Relaxed point defects in Ba3Sr4O7 (Immm)

Each is one defect in a periodic cell, named by the atoms that it adds and removes. Nearby atoms may have rearranged, and its site needn't be the most stable one. Unless it was free, the lattice is the bulk crystal's, which may come from another functional.

One interstitial O atom (Ba18O43Sr24, charge +1, atomic moments summing to 0.9 μB), loosely relaxed in r2SCAN:
85
Lattice="-11.2887 0 0 -3.7629 -10.6728 0 -1.8815 -2.6682 13.2331" pbc="T T T"
Ba -15.042 -10.657 0.008
Ba -11.315 -10.667 0.008
Ba -7.534 -10.661 0.014
O -9.44 -10.691 1.946
O -5.63 -10.635 1.948
O -13.182 -9.94 1.929
Sr -9.432 -8.009 1.914
Sr -5.634 -7.991 1.913
Sr -13.189 -7.682 1.913
O -5.654 -5.326 1.947
Sr -9.409 -2.971 1.919
Sr -5.673 -2.659 1.913
Sr -1.875 -2.643 1.916
O -9.413 -0.714 1.932
O -9.423 -5.454 1.951
O -13.171 -5.2 1.951
O -11.283 -7.964 3.74
O -7.533 -8.017 3.701
O -3.795 -7.929 3.732
O -11.321 -2.685 3.746
O -7.517 -2.722 3.74
O -3.782 -2.635 3.706
Ba -15.038 -10.655 3.835
Ba -11.318 -10.666 3.833
Ba -7.535 -10.662 3.842
Ba -7.512 -5.381 3.881
Ba -11.296 -5.324 3.916
Ba -3.795 -5.271 3.881
Sr -13.184 -7.994 5.681
Sr -9.43 -8.006 5.685
Sr -5.634 -8.002 5.685
Sr -9.411 -2.661 5.687
Sr -5.669 -2.648 5.693
Sr -1.879 -2.646 5.689
O -13.177 -10.663 5.875
O -9.441 -10.66 5.854
O -5.631 -10.662 5.854
O -13.184 -5.328 5.899
O -9.411 -5.315 5.899
O -5.655 -5.323 5.902
O -11.302 -7.988 7.349
O -7.534 -8.002 7.335
O -3.768 -7.998 7.351
O -11.296 -2.653 7.355
O -7.533 -2.646 7.365
O -3.776 -2.645 7.352
Sr -15.056 -10.661 7.545
Sr -11.296 -10.659 7.547
Sr -7.535 -10.663 7.537
Sr -11.294 -5.323 7.565
Sr -7.532 -5.327 7.561
Sr -3.774 -5.321 7.558
Ba -13.179 -7.993 9.375
Ba -9.413 -7.995 9.373
Ba -5.651 -7.989 9.374
Ba -9.417 -2.656 9.386
Ba -5.649 -2.654 9.393
Ba -1.888 -2.657 9.384
O -13.185 -10.661 9.514
O -9.418 -10.663 9.512
O -5.662 -10.662 9.505
O -13.184 -5.325 9.523
O -9.425 -5.324 9.525
O -5.658 -5.32 9.532
Sr -15.063 -10.659 11.326
Sr -11.31 -10.671 11.322
Sr -7.518 -10.671 11.316
O -11.289 -7.983 11.286
O -7.535 -8 11.278
O -3.78 -8.01 11.288
Sr -11.294 -5.326 11.332
Sr -7.552 -5.319 11.326
Sr -3.76 -5.317 11.324
O -11.299 -2.655 11.296
O -7.553 -2.656 11.317
O -3.752 -2.659 11.318
O -9.417 -10.683 13.213
O -13.167 -10.637 13.198
O -5.678 -10.606 13.21
Ba -13.177 -7.995 13.18
Ba -9.393 -8.043 13.213
Ba -5.676 -7.945 13.212
O -13.203 -5.352 13.207
O -9.404 -5.383 13.215
O -5.665 -5.306 13.22

One Ba vacancy (Ba17O42Sr24, charge -2), loosely relaxed in r2SCAN:
83
Lattice="-11.2887 0 0 -3.7629 -10.6728 0 -1.8815 -2.6682 13.2331" pbc="T T T"
O -3.776 -8.004 0.039
Ba -11.297 -5.347 0.033
Ba -7.523 -5.334 0.035
Ba -3.747 -5.322 0.034
O -11.289 -2.668 0.013
Ba -15.045 -10.675 0.123
O -13.037 -10.683 1.797
O -5.767 -10.667 1.797
Sr -9.406 -8.045 1.906
O -9.403 -5.367 1.947
O -13.167 -5.321 1.936
O -5.645 -5.297 1.947
Sr -5.637 -2.637 1.897
O -9.409 -10.676 1.989
Sr -13.224 -8.103 1.96
Sr -5.584 -8.097 1.971
Sr -9.458 -2.587 1.957
Sr -1.82 -2.579 1.959
O -11.294 -8.051 3.703
O -7.522 -8.001 3.719
O -3.765 -7.881 3.728
O -11.291 -2.789 3.716
O -7.529 -2.666 3.701
O -3.762 -2.617 3.695
Ba -11.427 -10.679 3.842
Ba -7.384 -10.66 3.839
Ba -7.524 -5.332 3.847
Ba -11.301 -5.381 3.855
Ba -3.743 -5.287 3.854
Sr -13.225 -8.124 5.618
Sr -5.581 -8.114 5.628
Sr -9.471 -2.564 5.603
Sr -1.823 -2.552 5.624
Sr -9.413 -8.045 5.669
Sr -5.641 -2.635 5.66
O -9.402 -10.677 5.886
O -13.169 -5.358 5.888
O -9.408 -5.366 5.882
O -5.64 -5.322 5.876
O -13.075 -10.683 6.014
O -5.74 -10.672 6.012
O -7.534 -7.992 7.344
O -3.757 -8.028 7.336
O -7.521 -2.677 7.329
O -3.757 -2.682 7.326
O -11.293 -2.648 7.318
Sr -15.052 -10.667 7.437
O -11.284 -7.997 7.353
Sr -11.301 -5.35 7.516
Sr -7.519 -5.334 7.509
Sr -3.751 -5.317 7.512
Sr -11.26 -10.672 7.569
Sr -7.545 -10.666 7.58
Ba -9.418 -2.653 9.341
Ba -13.174 -8.004 9.372
Ba -9.406 -7.992 9.394
Ba -5.637 -8.025 9.363
Ba -5.63 -2.681 9.367
Ba -1.874 -2.658 9.388
O -5.633 -5.35 9.516
O -13.179 -5.334 9.518
O -9.418 -5.33 9.512
O -13.169 -10.661 9.566
O -9.402 -10.67 9.554
O -5.663 -10.678 9.585
O -7.526 -2.682 11.18
Sr -15.051 -10.687 11.346
Sr -11.291 -10.664 11.337
O -11.294 -7.994 11.28
O -7.519 -8.003 11.279
O -3.762 -7.998 11.281
Sr -11.294 -5.326 11.346
Sr -7.524 -5.348 11.32
O -11.298 -2.672 11.273
O -3.749 -2.68 11.276
Sr -7.521 -10.681 11.373
Sr -3.756 -5.331 11.354
O -13.155 -10.67 13.218
O -9.437 -10.668 13.214
O -9.402 -5.339 13.193
O -5.68 -5.335 13.183
Ba -9.367 -2.667 13.19
Ba -5.681 -2.669 13.201

One Ba vacancy (Ba17O42Sr24), relaxed in r2SCAN:
83
Lattice="-11.2887 0 0 -3.7629 -10.6728 0 -1.8815 -2.6682 13.2331" pbc="T T T"
Ba -7.402 -10.664 0.002
O -11.307 -8.044 0.006
O -7.511 -8.005 0.006
O -3.755 -7.868 0.003
Ba -11.299 -5.382 -0.001
Ba -7.525 -5.338 0
Ba -3.752 -5.293 0
Sr -5.588 -8.086 1.85
Sr -9.464 -2.581 1.838
O -9.408 -10.671 1.91
Sr -13.23 -8.103 1.854
Sr -9.403 -8.044 1.902
O -9.406 -5.374 1.935
O -13.168 -5.336 1.942
O -5.646 -5.302 1.936
Sr -5.645 -2.626 1.892
Sr -1.823 -2.569 1.853
O -13.045 -10.677 2.084
O -5.768 -10.662 2.085
Ba -15.051 -10.675 3.741
O -11.27 -8.01 3.725
O -7.538 -8.003 3.725
O -3.769 -8.007 3.706
O -11.283 -2.671 3.691
O -7.515 -2.673 3.699
O -3.787 -2.668 3.714
Ba -11.3 -5.347 3.822
Ba -7.525 -5.338 3.818
Ba -3.751 -5.331 3.818
Ba -11.251 -10.677 3.888
Ba -7.559 -10.675 3.893
Sr -9.415 -2.66 5.645
Sr -13.174 -8.011 5.675
Sr -9.407 -7.987 5.702
Sr -5.639 -8.015 5.679
Sr -5.637 -2.684 5.677
Sr -1.877 -2.656 5.692
O -13.178 -10.664 5.89
O -5.643 -10.669 5.898
O -13.172 -5.338 5.88
O -9.415 -5.345 5.875
O -5.634 -5.338 5.874
O -9.4 -10.663 5.956
O -11.29 -2.67 7.336
O -7.533 -2.676 7.277
O -3.753 -2.674 7.344
O -11.298 -8.002 7.358
O -7.518 -7.995 7.359
O -3.76 -8.001 7.354
Sr -15.055 -10.684 7.542
Sr -7.524 -5.352 7.531
Sr -11.295 -10.656 7.559
Sr -7.517 -10.679 7.588
Sr -11.293 -5.325 7.556
Sr -3.758 -5.329 7.558
Ba -9.373 -2.668 9.341
Ba -5.682 -2.665 9.344
Ba -13.18 -8.01 9.416
Ba -9.408 -8.004 9.415
Ba -5.633 -7.995 9.412
O -13.146 -10.674 9.52
O -9.417 -10.668 9.535
O -5.649 -10.67 9.542
O -13.164 -5.334 9.526
O -9.394 -5.339 9.508
O -5.663 -5.331 9.506
Ba -1.881 -2.667 9.492
O -11.164 -2.675 11.148
O -3.887 -2.658 11.148
Sr -11.288 -10.711 11.34
O -11.286 -8.033 11.298
O -7.527 -7.962 11.297
O -3.763 -7.997 11.291
Sr -7.529 -5.293 11.33
O -7.525 -2.666 11.323
Sr -15.108 -10.77 11.379
Sr -7.469 -10.757 11.393
Sr -11.344 -5.252 11.381
Sr -3.701 -5.236 11.38
O -13.177 -5.473 13.229
O -9.423 -5.338 13.225
O -5.627 -5.299 13.227
Ba -9.53 -2.68 13.23

One Ba vacancy (Ba17O42Sr24, charge -1, atomic moments summing to 0.9 μB), relaxed in r2SCAN:
83
Lattice="-11.2887 0 0 -3.7629 -10.6728 0 -1.8815 -2.6682 13.2331" pbc="T T T"
O -11.274 -8.008 0.002
O -7.547 -8.001 -0.001
O -3.77 -8.006 0.043
Ba -11.29 -5.345 0.022
Ba -7.525 -5.335 0.028
Ba -3.756 -5.328 0.024
O -11.291 -2.667 0.023
Ba -15.048 -10.674 0.108
O -13.031 -10.685 1.785
O -5.777 -10.664 1.786
Sr -13.223 -8.085 1.943
Sr -9.402 -8.04 1.901
O -13.167 -5.32 1.932
O -5.648 -5.284 1.95
Sr -9.454 -2.602 1.94
Sr -5.644 -2.636 1.894
Sr -1.823 -2.596 1.949
O -9.408 -10.674 1.983
Sr -5.591 -8.078 1.952
O -9.404 -5.377 1.951
O -11.299 -8.044 3.707
O -7.516 -8.01 3.716
O -3.762 -7.87 3.719
O -11.285 -2.803 3.711
O -7.538 -2.667 3.705
O -3.755 -2.632 3.704
Ba -11.411 -10.682 3.847
Ba -7.399 -10.668 3.848
Ba -11.304 -5.379 3.858
Ba -7.524 -5.339 3.853
Ba -3.745 -5.295 3.853
Sr -13.219 -8.113 5.633
Sr -5.594 -8.106 5.636
Sr -9.459 -2.563 5.624
Sr -1.827 -2.554 5.637
Sr -9.404 -8.037 5.683
Sr -5.649 -2.631 5.675
O -9.404 -10.673 5.879
O -9.409 -5.365 5.874
O -13.171 -5.346 5.886
O -5.64 -5.309 5.873
O -13.066 -10.678 6.007
O -5.749 -10.67 6.01
O -11.283 -7.997 7.347
O -7.528 -7.996 7.344
O -3.761 -8.031 7.329
O -11.29 -2.65 7.322
O -7.521 -2.68 7.337
O -3.763 -2.686 7.33
Sr -15.049 -10.673 7.431
Sr -11.296 -5.354 7.514
Sr -7.523 -5.339 7.509
Sr -3.753 -5.326 7.518
Sr -11.259 -10.673 7.572
Sr -7.551 -10.67 7.583
Ba -9.42 -2.657 9.333
Ba -13.179 -8.007 9.365
Ba -9.404 -7.99 9.385
Ba -5.634 -8.017 9.361
Ba -5.628 -2.678 9.363
Ba -1.877 -2.654 9.383
O -13.171 -5.334 9.523
O -9.418 -5.329 9.523
O -5.641 -5.343 9.524
O -13.16 -10.667 9.573
O -9.406 -10.671 9.564
O -5.666 -10.672 9.587
O -7.526 -2.68 11.202
Sr -15.051 -10.683 11.328
Sr -11.291 -10.649 11.332
O -11.29 -7.994 11.278
O -7.522 -8.003 11.281
O -3.762 -7.999 11.288
Sr -7.523 -5.361 11.311
Sr -11.293 -5.328 11.338
Sr -3.756 -5.337 11.331
O -11.295 -2.671 11.279
O -3.753 -2.683 11.285
Sr -7.522 -10.679 11.359
O -9.397 -5.339 13.21
O -5.671 -5.333 13.205
Ba -9.368 -2.669 13.186
Ba -5.683 -2.669 13.197

One Sr vacancy (Ba18O42Sr23, charge -2), relaxed in r2SCAN:
83
Lattice="-11.2887 0 0 -3.7629 -10.6728 0 -1.8815 -2.6682 13.2331" pbc="T T T"
O -7.511 -2.668 0.028
O -3.791 -2.664 0.03
O -7.534 -8.003 0.058
O -11.292 -2.665 0.052
O -3.967 -7.991 0.243
O -11.107 -8.006 0.253
Sr -5.651 -2.668 1.849
O -9.409 -10.702 1.928
O -5.651 -10.733 1.916
O -13.175 -10.649 1.924
Sr -13.182 -8.004 1.857
Sr -9.387 -8.009 1.925
Sr -5.669 -7.996 1.929
O -13.176 -5.366 1.936
O -9.411 -5.279 1.935
O -5.655 -5.307 1.944
Sr -9.428 -2.674 1.855
Sr -1.87 -2.661 1.855
O -11.295 -2.668 3.731
O -7.536 -2.663 3.739
O -3.76 -2.67 3.74
Ba -15.058 -10.668 3.816
Ba -11.294 -10.67 3.805
Ba -7.526 -10.684 3.827
O -11.301 -7.998 3.789
O -7.529 -8.001 3.813
O -3.765 -8 3.789
Ba -11.294 -5.333 3.822
Ba -7.537 -5.319 3.849
Ba -3.765 -5.334 3.82
Sr -13.176 -8.003 5.691
Sr -9.413 -7.985 5.68
Sr -5.65 -7.995 5.712
Sr -9.412 -2.667 5.687
Sr -5.647 -2.679 5.661
Sr -1.887 -2.672 5.685
O -13.196 -10.673 5.842
O -9.411 -10.677 5.812
O -5.628 -10.682 5.847
O -13.172 -5.327 5.867
O -9.424 -5.32 5.87
O -5.642 -5.338 5.867
O -7.528 -2.692 7.337
O -3.769 -2.702 7.344
O -11.295 -7.967 7.365
O -7.534 -7.985 7.366
O -3.768 -8.025 7.374
O -11.292 -2.64 7.351
Sr -11.295 -10.679 7.51
Sr -7.53 -10.671 7.514
Sr -15.048 -10.672 7.576
Sr -11.31 -5.346 7.576
Sr -7.531 -5.339 7.576
Sr -3.749 -5.326 7.57
O -12.937 -10.686 9.304
O -5.902 -10.655 9.315
Ba -13.237 -8.08 9.441
Ba -9.408 -8.028 9.375
O -13.179 -5.331 9.443
Ba -9.47 -2.616 9.441
Ba -5.652 -2.635 9.361
Ba -1.819 -2.585 9.437
O -9.422 -10.67 9.545
Ba -5.592 -8.053 9.454
O -9.38 -5.354 9.493
O -5.684 -5.309 9.494
Sr -11.333 -10.679 11.318
Sr -7.49 -10.67 11.315
O -11.299 -8.089 11.287
O -7.535 -7.987 11.293
O -3.759 -7.617 11.29
Sr -11.31 -5.426 11.328
Sr -7.53 -5.339 11.328
Sr -3.75 -5.246 11.326
O -11.301 -3.055 11.279
O -7.53 -2.683 11.277
O -3.767 -2.586 11.276
Ba -13.233 -13.266 13.155
Ba -9.417 -13.319 13.217
Ba -16.878 -13.246 13.167
Ba -13.236 -8.086 13.171
Ba -5.593 -8.07 13.164
Ba -9.41 -8.022 13.228

One Sr vacancy (Ba18O42Sr23), loosely relaxed in r2SCAN:
83
Lattice="-11.2887 0 0 -3.7629 -10.6728 0 -1.8815 -2.6682 13.2331" pbc="T T T"
O -7.53 -2.693 0.006
O -3.751 -2.691 0.026
Ba -3.727 -0.047 0.011
O -11.276 -8.024 0.062
O -7.523 -8.042 0.102
O -3.764 -8.036 0.072
Sr -5.64 -2.734 1.843
O -9.514 -10.703 1.928
Sr -13.162 -8.038 1.863
Sr -9.396 -8.008 1.88
Sr -5.613 -8.03 1.897
O -9.377 -5.369 1.928
O -5.621 -5.362 1.9
O -13.145 -5.334 1.935
Sr -9.388 -2.682 1.869
Sr -1.864 -2.707 1.876
O -13.168 -10.7 1.987
O -5.533 -10.7 2.018
O -3.78 -2.706 3.636
Ba -11.232 -10.705 3.746
O -7.509 -8.04 3.721
O -3.723 -8.039 3.745
O -11.214 -2.674 3.746
O -7.56 -2.681 3.724
Ba -7.56 -10.724 3.777
O -11.322 -8.046 3.764
Ba -11.267 -5.354 3.779
Ba -7.451 -5.404 3.823
Ba -3.775 -5.331 3.84
Ba -15.075 -10.703 3.904
O -5.828 -10.744 5.649
Sr -13.139 -7.786 5.607
Sr -5.574 -8.204 5.664
Sr -9.368 -8.068 5.67
Sr -9.394 -2.995 5.651
Sr -5.653 -2.628 5.659
Sr -1.791 -2.625 5.67
O -13.139 -5.325 5.816
O -9.429 -10.659 5.903
O -9.346 -5.439 5.86
O -5.646 -5.161 5.878
O -14.837 -8.963 7.092
O -3.725 -7.485 7.244
O -11.312 -8.128 7.289
O -7.453 -8.023 7.335
O -11.224 -2.999 7.271
O -3.728 -2.616 7.339
O -7.582 -2.498 7.28
Sr -7.413 -10.713 7.52
Sr -3.728 -5.137 7.539
Sr -11.274 -5.409 7.565
Sr -7.446 -5.447 7.552
Sr -11.125 -10.67 7.729
Ba -5.525 -8.158 9.301
Ba -13.201 -8.142 9.283
Ba -9.425 -2.603 9.287
Ba -1.768 -2.572 9.301
Ba -9.35 -8.01 9.379
Ba -5.62 -2.696 9.392
O -9.421 -10.691 9.525
O -5.631 -5.378 9.479
O -13.147 -5.342 9.491
O -9.368 -5.34 9.507
O -12.93 -10.709 9.719
O -5.815 -10.703 9.724
O -11.26 -7.983 11.232
O -7.487 -8.01 11.236
Sr -15.017 -10.698 11.259
O -3.728 -8.056 11.253
Sr -11.284 -5.366 11.273
Sr -7.484 -5.365 11.281
Sr -3.709 -5.364 11.262
O -11.281 -2.654 11.258
O -7.457 -2.727 11.302
O -3.774 -2.736 11.276
Sr -11.24 -10.702 11.397
Sr -7.524 -10.703 11.37
Ba -9.404 -2.693 13.144
Ba -13.141 -8.028 13.169
Ba -9.383 -8.012 13.201
Ba -5.608 -8.04 13.176
O -13.175 -5.363 13.226
Ba -13.144 -2.696 13.193

One Sr vacancy (Ba18O42Sr23, charge -1, atomic moments summing to 0.2 μB), loosely relaxed in r2SCAN:
83
Lattice="-11.2887 0 0 -3.7629 -10.6728 0 -1.8815 -2.6682 13.2331" pbc="T T T"
O -7.525 -2.692 0.005
O -3.747 -2.694 0.008
O -11.281 -8.021 0.083
O -7.511 -8.033 0.095
O -3.76 -8.031 0.074
O -9.451 -10.699 1.842
Sr -5.626 -2.73 1.839
Sr -13.16 -8.053 1.883
Sr -9.39 -8.015 1.872
Sr -5.609 -8.045 1.905
O -9.379 -5.363 1.922
O -5.622 -5.362 1.896
O -13.14 -5.342 1.932
Sr -9.389 -2.677 1.882
Sr -1.856 -2.704 1.881
O -13.157 -10.704 1.961
O -5.57 -10.704 1.971
O -3.773 -2.707 3.641
Ba -11.21 -10.705 3.741
O -7.505 -8.038 3.729
O -3.741 -8.032 3.75
O -11.248 -2.683 3.722
O -7.517 -2.696 3.697
Ba -7.561 -10.72 3.765
O -11.291 -8.035 3.751
Ba -11.265 -5.359 3.812
Ba -7.465 -5.391 3.83
Ba -3.76 -5.341 3.846
Ba -15.064 -10.697 3.964
O -5.852 -10.744 5.638
Sr -13.153 -7.894 5.648
Sr -5.643 -2.646 5.65
Sr -5.587 -8.175 5.671
Sr -9.371 -8.061 5.668
Sr -9.392 -2.892 5.674
Sr -1.788 -2.631 5.675
O -13.143 -5.349 5.811
O -9.407 -10.673 5.912
O -9.341 -5.427 5.854
O -5.638 -5.179 5.858
O -14.915 -8.927 7.153
O -11.283 -8.099 7.328
O -7.458 -8.025 7.337
O -3.758 -7.436 7.283
O -11.242 -3.029 7.277
O -7.517 -2.641 7.334
O -3.719 -2.616 7.33
Sr -7.421 -10.712 7.51
Sr -7.45 -5.397 7.544
Sr -3.72 -5.129 7.539
Sr -11.186 -10.689 7.641
Sr -11.275 -5.417 7.556
Ba -13.205 -8.146 9.282
Ba -5.54 -8.14 9.3
Ba -9.433 -2.589 9.274
Ba -1.771 -2.567 9.305
Ba -9.354 -8.02 9.369
Ba -5.617 -2.676 9.383
O -9.438 -10.688 9.526
O -5.632 -5.362 9.488
O -13.15 -5.339 9.496
O -9.372 -5.341 9.51
O -5.817 -10.696 9.74
O -12.957 -10.706 9.766
O -11.263 -7.982 11.234
O -7.488 -8.011 11.248
Sr -15.02 -10.702 11.27
O -3.73 -8.055 11.256
Sr -11.281 -5.368 11.266
Sr -7.489 -5.36 11.266
Sr -3.711 -5.363 11.259
O -11.282 -2.663 11.25
O -7.467 -2.729 11.276
O -3.743 -2.742 11.26
Sr -11.23 -10.7 11.382
Sr -7.53 -10.699 11.368
Ba -9.397 -2.691 13.137
Ba -13.141 -8.025 13.179
Ba -9.386 -8.009 13.202
Ba -5.605 -8.035 13.187
O -13.165 -5.36 13.223
Ba -13.14 -2.693 13.215
Ba -5.603 -2.714 13.216
